Relaxed structures: Ga3Y on amorphous ZrO2

The learned potential PET-MAD made the oxide and the electrode by melting and quenching. DFT then relaxed the atoms toward forces of 0.1 eV/Å.

A periodic stack of oxide and electrode (Ga41O84Y13Zr42), relaxed in r2SCAN:
180
Lattice="10.5 0 0 0 10.5 0 0 0 25.4661" pbc="T T T"
Zr 6.736 8.129 0.164
Zr 8.095 1.451 0.441
Zr 4.226 10.211 0.382
Zr 3.811 3.14 0.801
O 0.431 4.94 0.814
O 7.259 10.105 0.911
O 7.478 3.392 1.033
O 1.962 2.261 1.209
O 6.001 6.294 1.213
Zr 9.975 6.556 1.184
O 2.397 9.957 1.286
O 9.891 2.384 1.414
O 4.992 8.607 1.365
O 2.445 7.208 1.647
O 4.809 1.287 1.736
O 8.217 7.881 1.669
O 0.051 10.217 1.962
O 3.917 4.589 2.214
Zr 4.308 6.841 2.324
O 8.817 5.338 2.507
O 7.973 1.234 2.609
Zr 8.585 9.611 2.558
Zr 0.971 1.575 2.802
Zr 1.665 8.642 2.772
Zr 8.419 3.326 2.899
O 10.382 7.509 3.107
Zr 5.948 0.935 3.465
O 3.503 8.379 3.672
O 6.842 9.617 3.691
O 2.557 2.569 3.846
O 6.441 2.922 3.766
O 10.21 2.787 3.92
O 5.155 5.984 4.111
O 1.594 10.453 4.122
O 2.262 5.892 4.18
Zr 3.547 4.452 4.298
Zr 9.062 6.281 4.285
O 9.349 9.741 4.543
O 4.288 0.567 4.767
O 8.328 4.307 4.801
O 7.752 7.299 5.398
Zr 3.67 9.295 5.445
O 6.962 0.994 5.496
O 10.438 5.609 5.514
O 5.515 8.562 5.679
Zr 7.545 9.531 5.715
Zr 2.78 1.858 5.773
Zr 6.81 3.035 5.82
O 4.55 3.16 5.803
O 1.6 8.268 5.752
Zr 10.294 3.488 5.885
Zr 0.41 10.04 5.896
O 2.008 3.882 6.039
Zr 5.805 6.55 5.96
O 0.663 1.587 6.067
Zr 1.802 6.243 6.149
O 3.808 5.779 6.258
O 2.539 10.483 6.792
O 8.653 3.018 6.937
O 6.436 4.8 6.928
O 9.278 9.651 7.042
Y 4.227 4.228 7.822
Ga 5.971 9.543 8.202
Ga 4.633 7.442 8.611
Ga 5.829 1.727 8.701
Y 7.87 4.017 8.74
Ga 0.48 5.527 8.677
Y 3.167 10.32 8.928
Y 8.73 9.912 9.106
Ga 2.236 7.233 9.434
Ga 2.323 2.586 9.485
Ga 10.3 1.811 9.654
Ga 9.028 6.616 9.928
Ga 5.673 5.588 10.155
Ga 6.666 8.043 10.485
Ga 5.812 0.033 10.61
Ga 2.534 4.854 10.739
Ga 7.651 1.861 10.783
Ga 10.24 4.116 10.825
Ga 1.542 8.937 11.172
Ga 1.898 1.042 11.444
Y 4.913 2.963 11.502
Ga 9.415 8.441 11.726
Ga 9.83 0.442 11.84
Y 4.17 7.352 12.126
Ga 4.082 10.405 12.416
Y 7.627 5.697 12.485
Y 0.731 6.335 12.541
Y 7.097 9.887 13.148
Ga 7.413 2.764 13.284
Ga 9.908 3.708 13.357
Ga 2.899 4.533 13.528
Ga 2.587 2.027 13.675
Y 1.237 9.722 14.118
Ga 9.553 1.359 14.19
Ga 5.218 1.663 14.179
Ga 5.383 4.567 14.203
Ga 9.059 7.843 14.192
Ga 6.176 7.301 14.617
Ga 4.27 9.215 14.689
Ga 2.72 7.103 14.771
Ga 9.656 5.472 15.111
Ga 7.358 4.693 15.875
Ga 8.549 9.771 15.883
Ga 0.548 7.414 15.956
Ga 6.129 0.212 16.105
Ga 3.111 0.904 16.068
Y 1.055 3.286 16.114
Ga 8.033 2.123 16.209
Ga 3.364 5.158 16.183
Ga 10.385 0.743 16.652
Y 5.067 3.002 17.029
Ga 5.465 6.332 16.953
Y 8.451 7.155 17.322
Ga 5.031 8.817 17.34
O 0.794 3.506 18.405
O 2.12 6.229 18.626
Zr 7.856 10.393 18.662
O 3.788 9.22 18.86
O 9.461 6.177 19.049
O 8.314 2.002 19.146
O 5.369 3.355 19.112
O 7.921 8.407 19.09
O 10.031 10.404 19.372
Zr 10.256 2.036 19.515
Zr 0.659 5.165 19.469
Zr 3.48 7.261 19.545
O 6.106 0.387 19.574
O 3.227 1.865 20
Zr 7.065 3.269 20.191
Zr 4.267 0.132 20.265
O 4.536 5.824 20.448
Zr 3.764 3.722 20.516
O 9.82 3.786 20.613
Zr 8.349 7.029 20.568
O 7.389 5.149 20.74
O 2.018 8.023 20.819
O 1.997 4.807 21.008
Zr 0.517 9.676 20.996
O 9.809 8.136 21.349
O 0.008 1.246 21.482
O 4.557 8.842 21.522
O 5.481 3.663 21.64
O 6.71 7.561 21.663
O 2.42 10.34 21.651
O 7.956 10.278 21.767
O 7.801 2.447 21.927
O 4.998 0.849 22.223
Zr 5.83 5.856 22.303
O 9.092 6.099 22.397
O 3.235 3.164 22.514
Zr 9.044 4.101 22.571
Zr 6.354 9.436 22.599
Zr 2.907 8.259 22.694
O 3.842 6.396 22.906
Zr 9.091 0.846 22.996
Zr 2.814 1.256 23.068
Zr 2.219 5.07 23.149
O 0.115 9.63 23.119
O 1.345 6.978 23.28
Zr 5.799 2.485 23.351
O 0.404 4.288 23.413
O 7.102 4.398 23.403
Zr 9.723 7.675 23.521
O 7.938 8.643 23.907
O 7.085 1.156 24.102
O 1.23 1.431 24.237
O 9.201 2.713 24.214
O 6.128 6.629 24.168
O 2.737 9.691 24.222
O 5.392 9.319 24.382
O 4.149 1.504 24.64
O 2.562 4.064 24.917
O 9.474 0.305 25.007
O 5.285 3.746 24.969
O 8.666 6.215 25.101
Zr 0.548 3.239 25.298
Zr 0.832 10.052 25.262
Zr 6.913 5.049 25.386
O 0.118 8.143 25.423

A periodic stack of oxide and electrode (Ga41O84Y13Zr42), relaxed in r2SCAN:
180
Lattice="10.5 0 0 0 10.5 0 0 0 25.8913" pbc="T T T"
O 4.728 10.33 0.006
Zr 8.118 2.511 0.128
Zr 2.352 5.64 0.067
Zr 6.551 6.361 0.146
O 0.837 1.015 0.446
O 6.199 1.777 0.719
Zr 2.376 2.39 0.681
O 4.522 6.653 0.652
O 6.71 4.429 0.943
O 8.552 0.679 0.96
O 2.288 7.499 1.173
O 6.764 8.969 1.22
O 8.33 6.677 1.273
O 2.895 4.309 1.737
Zr 5.185 3.454 1.815
O 9.571 9.064 1.762
O 3.753 1.39 1.924
Zr 5.644 0.182 2.024
Zr 9.242 4.923 2.007
O 0.641 5.695 2.025
O 8.89 2.841 2.067
Zr 10.178 0.758 2.19
O 4.207 9.111 2.239
O 1.277 2.203 2.574
Zr 0.724 7.93 2.561
O 6.173 6.853 2.781
Zr 4.149 7.234 2.77
Zr 7.833 8.105 2.867
O 1.219 9.962 2.884
O 6.021 2.091 3.131
O 7.005 9.959 3.442
Zr 1.651 4.136 3.539
O 7.86 4.855 3.548
O 5.077 4.447 3.646
Zr 2.626 0.843 3.689
O 9.698 7.437 3.832
O 2.308 7.547 3.825
O 10.206 4.035 3.86
O 9.589 1.172 4.1
O 3.097 2.744 4.246
Zr 8.427 2.908 4.337
O 4.379 0.404 4.595
Zr 6.465 5.775 4.72
O 4.582 6.836 4.836
O 7.362 7.833 4.898
Zr 5.135 2.621 4.959
O 2.173 5.072 5.193
O 7.003 1.478 5.388
Zr 7.072 10.021 5.468
O 1.745 0.511 5.616
O 6.607 3.926 5.725
Zr 2.68 6.863 5.717
O 9.09 9.729 5.849
Zr 9.256 7.543 5.991
Zr 10.302 0.871 6.153
O 9.319 2.717 6.186
O 8.235 5.852 6.207
O 0.782 7.576 6.241
O 5.538 9.498 6.592
O 4.151 2.041 6.677
Zr 3.733 10.497 6.679
O 3.244 8.421 7.158
Y 8.118 4.127 7.532
Y 1.33 8.233 8.314
Y 5.457 8.295 8.446
Y 3.286 2.931 8.463
Ga 1.133 4.963 8.645
Ga 8.574 8.757 8.846
Ga 10.239 0.2 8.919
Ga 5.027 5.251 9.15
Ga 4.883 0.599 9.286
Ga 10.218 2.761 9.29
Ga 9.701 6.463 9.398
Ga 6.173 2.822 9.618
Ga 2.267 0.304 9.703
Ga 7.356 5.735 10.272
Ga 3.211 8.535 10.825
Ga 1.437 6.546 10.884
Y 8.165 1.051 11.02
Ga 2.671 4.326 10.98
Ga 7.52 8.147 11.241
Ga 5.581 9.74 11.231
Ga 0.963 1.821 11.406
Ga 5.124 6.822 11.401
Y 0.426 9.233 11.632
Y 9.87 4.468 11.705
Y 4.102 1.834 11.946
Ga 6.789 3.642 12.007
Ga 4.601 4.391 13.344
Ga 3.801 9.574 13.295
Ga 8.503 8.972 13.432
Ga 6.391 0.331 13.547
Y 2.915 6.732 13.519
Ga 9.828 0.663 13.585
Ga 1.912 3.432 13.647
Ga 10.341 7.062 13.594
Y 7.074 6.222 13.802
Ga 1.973 0.68 13.909
Ga 8.383 2.76 13.957
Ga 10.042 4.705 14.658
Ga 5.758 2.816 14.879
Ga 4.936 8.136 15.348
Ga 7.389 8.846 15.837
Ga 2.471 4.607 15.919
Ga 5.085 5.284 15.918
Ga 1.131 7.112 15.87
Y 0.533 2.04 16.026
Ga 5.884 0.636 16.111
Ga 10.057 9.324 16.104
Ga 2.253 9.553 16.172
Ga 9.058 6.745 16.309
Ga 8.504 0.764 16.827
Y 7.867 3.875 16.855
Ga 0.204 4.922 17.287
Ga 4.5 9.505 17.462
Y 3.148 6.752 18.047
Zr 6.39 1.3 18.814
O 7.547 3.16 18.913
O 8.127 0.296 18.976
O 5.282 6.521 19.09
O 3.083 4.905 19.474
O 4.999 2.574 19.73
O 1.597 7.07 19.723
Zr 5.031 4.667 19.838
Zr 5.67 8.389 19.911
O 0.485 10.18 19.926
O 7.783 8.146 19.997
O 0.311 3.111 20.164
Zr 1.176 5.027 20.305
O 5.644 10.477 20.256
O 9.579 5.38 20.456
Zr 9.055 9.842 20.476
Zr 8.711 3.414 20.61
Zr 1.837 8.792 20.835
O 2.856 0.199 20.859
O 3.91 8.127 20.945
O 7.083 4.982 21.023
Zr 1.095 1.413 21.15
O 9.38 1.35 21.334
Zr 4.445 1.344 21.366
O 2.778 2.674 21.408
Zr 8.374 6.717 21.362
O 10.028 8.11 21.467
O 6.938 2.341 21.605
O 4.625 5.068 21.8
O 6.21 7.568 21.997
O 7.872 9.896 22.214
O 1.226 4.773 22.384
O 2.08 7.543 22.534
O 0.934 10.04 22.514
Zr 4.028 6.856 22.649
O 8.742 3.782 22.738
Zr 6.369 4.108 22.838
O 5.099 0.268 23.041
Zr 8.094 1.331 23.008
O 0.945 2.194 23.057
O 4.654 2.829 23.083
O 9.317 6.423 23.223
Zr 2.66 3.479 23.332
Zr 6.316 9.093 23.401
Zr 0.328 7.928 23.508
Zr 10.167 4.682 23.98
O 3.277 5.479 24.146
O 4.57 8.104 24.138
O 6.35 5.482 24.242
Zr 0.881 0.534 24.334
O 6.887 2.639 24.28
O 9.401 1.688 24.528
O 7.19 0.101 24.6
O 2.815 1.533 24.627
O 9.926 9.367 24.602
Zr 5.083 1.535 24.79
O 7.307 7.941 24.776
O 0.745 6.387 24.879
O 2 9.243 24.87
O 1.462 3.856 25.209
O 4.212 3.182 25.815
O 9.222 4.312 25.767
Zr 3.58 8.733 25.847
Zr 8.35 9.389 25.868

A periodic stack of oxide and electrode (Ga41O84Y13Zr42), relaxed in r2SCAN:
180
Lattice="10.5 0 0 0 10.5 0 0 0 25.4791" pbc="T T T"
O 4.468 2.099 0.048
Zr 6.75 5.148 0.244
O 2.41 0.178 0.448
Zr 3.815 7.012 0.352
Zr 9.74 3.739 0.496
Zr 8.521 8.925 0.466
O 8.36 2.094 0.73
O 4.728 8.885 0.703
O 0.972 2.443 0.767
O 1.921 7.991 0.949
O 0.598 4.969 1.129
Zr 6.356 1.744 1.275
O 10.316 10.231 1.274
O 5.193 5.848 1.445
O 9.672 7.584 1.437
O 7.098 7.8 1.471
O 3.056 3.627 1.693
O 6.117 3.657 1.773
O 8.217 5.038 1.823
O 7.627 10.246 1.843
Zr 1.775 9.64 2.148
Zr 1.006 6.559 2.192
O 5.029 0.657 2.283
O 3.19 6.55 2.499
Zr 5.816 9.178 2.501
Zr 9.254 0.981 2.676
O 9.751 2.986 2.712
Zr 1.459 2.931 2.884
Zr 4.265 4.693 2.874
Zr 8.284 6.896 2.903
O 0.984 0.85 3.297
O 7.372 1.788 3.315
O 3.67 9.387 3.289
Zr 7.613 3.818 3.463
O 1.641 4.848 3.554
O 1.356 8.29 3.584
O 10.125 6.441 3.697
O 5.692 7.6 3.82
O 3.348 2.494 3.896
O 5.716 4.065 4.202
O 8.383 8.381 4.272
Zr 4.169 0.767 4.391
Zr 3.419 7.551 4.383
O 7.812 5.606 4.495
O 6.107 10.124 4.476
O 9.273 0.697 4.717
O 3.773 5.467 4.871
O 0.886 2.876 5.112
Zr 10.074 7.552 5.42
O 8.013 3.231 5.48
Zr 1.605 4.887 5.538
O 2.576 0.13 5.585
Zr 0.681 0.936 5.57
Zr 7.372 1.158 5.555
Zr 6.577 8.361 5.615
O 5.379 1.865 5.669
O 1.83 7.073 5.757
O 4.421 8.315 6.024
Zr 4.865 3.905 6.069
O 10.251 5.506 6.217
O 0.172 9.288 6.338
Zr 8.257 5.032 6.467
O 8.255 7.279 6.523
O 7.421 9.89 6.644
O 2.908 3.883 6.686
O 6.23 5.072 7.049
Y 2.393 8.82 7.151
Y 9.069 9.472 8.083
Ga 7.886 1.928 8.456
Ga 0.836 1.091 8.591
Ga 5.265 2.166 8.612
Y 2.582 3.478 8.757
Ga 3.538 0.471 8.926
Ga 8.74 6.676 9.244
Y 6.119 4.885 9.31
Ga 3.229 6.409 9.291
Ga 0.692 7.242 9.428
Ga 9.071 4.188 9.55
Ga 4.243 8.687 9.947
Ga 6.817 7.985 10.14
Ga 0.876 9.596 10.359
Ga 9.236 0.959 10.47
Ga 0.925 4.99 10.758
Y 6.236 0.444 10.972
Ga 4.001 2.385 11.022
Ga 1.019 2.193 11.161
Ga 3.589 4.848 11.55
Ga 8.622 9.155 11.548
Ga 7.974 3.065 11.561
Ga 3.069 10.409 11.569
Ga 5.386 6.76 11.925
Y 9.126 6.004 12.235
Y 2.263 7.548 12.259
Ga 5.669 2.965 12.78
Ga 0.631 3.885 13.279
Ga 10.078 8.539 13.535
Y 9.227 0.955 13.596
Ga 4.166 9.355 13.747
Ga 6.54 5.203 13.79
Ga 6.016 0.609 13.882
Y 2.908 1.908 13.927
Ga 8.669 3.798 14.101
Ga 2.917 4.974 14.085
Y 6.856 8.205 14.171
Ga 1.616 9.746 14.58
Ga 1.02 6.619 14.714
Y 5.982 2.974 15.705
Ga 9.228 6.756 15.821
Ga 8.935 9.213 15.914
Ga 4.52 0.107 16.115
Ga 5.755 6.02 16.098
Ga 7.145 0.294 16.208
Ga 8.817 2.238 16.389
Y 0.681 4.14 16.412
Ga 0.717 1.185 16.468
Ga 3.625 4.617 16.58
Ga 8.112 4.791 16.774
Ga 0.64 9.215 16.901
Ga 3.171 2.079 17.022
Y 3.441 7.874 17.01
O 0.796 4.071 18.658
O 0.184 9.021 18.708
O 8.12 5.014 18.821
O 4.548 8.707 18.848
Zr 6.101 4.973 18.921
O 2.328 7.222 18.869
Zr 3.713 0.308 19.433
Zr 2.696 3.616 19.437
O 4.06 5.115 19.489
O 8.804 2.208 19.578
O 6.102 6.833 19.593
O 8.06 10.228 19.617
Zr 10.021 0.319 19.654
Zr 9.623 4.161 19.74
Zr 6.493 8.903 19.923
O 5.647 0.323 20.064
Zr 0.73 7.66 20.121
Zr 3.975 7.099 20.176
O 3.52 2.04 20.298
O 6.297 3.563 20.426
O 10.092 6.082 20.534
Zr 7.194 1.569 20.613
O 2.571 9.648 20.595
O 0.638 1.698 20.711
O 10.369 9.324 21.07
O 2.023 4.202 21.315
O 2.277 7.174 21.518
O 5.068 8.407 21.474
O 7.637 8.358 21.552
O 9.489 3.8 21.769
O 4.683 5.894 21.975
O 8.442 0.68 22.118
Zr 0.802 2.89 22.316
O 6.459 2.111 22.463
Zr 5.788 4.053 22.528
O 7.31 5.589 22.474
Zr 2.529 9.104 22.583
Zr 9.179 9.188 22.733
Zr 6.272 7.313 22.798
Zr 9.481 5.596 22.899
Zr 2.775 5.619 22.992
O 10.14 7.435 22.979
O 3.931 10.27 23.286
O 3.929 3.863 23.353
O 0.836 4.791 23.464
O 0.914 9.9 23.47
O 1.899 2.002 23.817
Zr 7.849 1.623 23.921
O 3.201 7.567 23.851
O 9.841 2.418 24.112
O 7.728 8.246 24.141
O 6.675 3.57 24.451
O 9.103 10.403 24.503
O 5.644 6.424 24.566
O 8.779 5.141 24.788
Zr 0.556 0.761 24.934
O 6.43 0.565 24.993
Zr 4.317 0.114 25.124
O 2.931 5.335 25.083
Zr 2.893 3.25 25.167
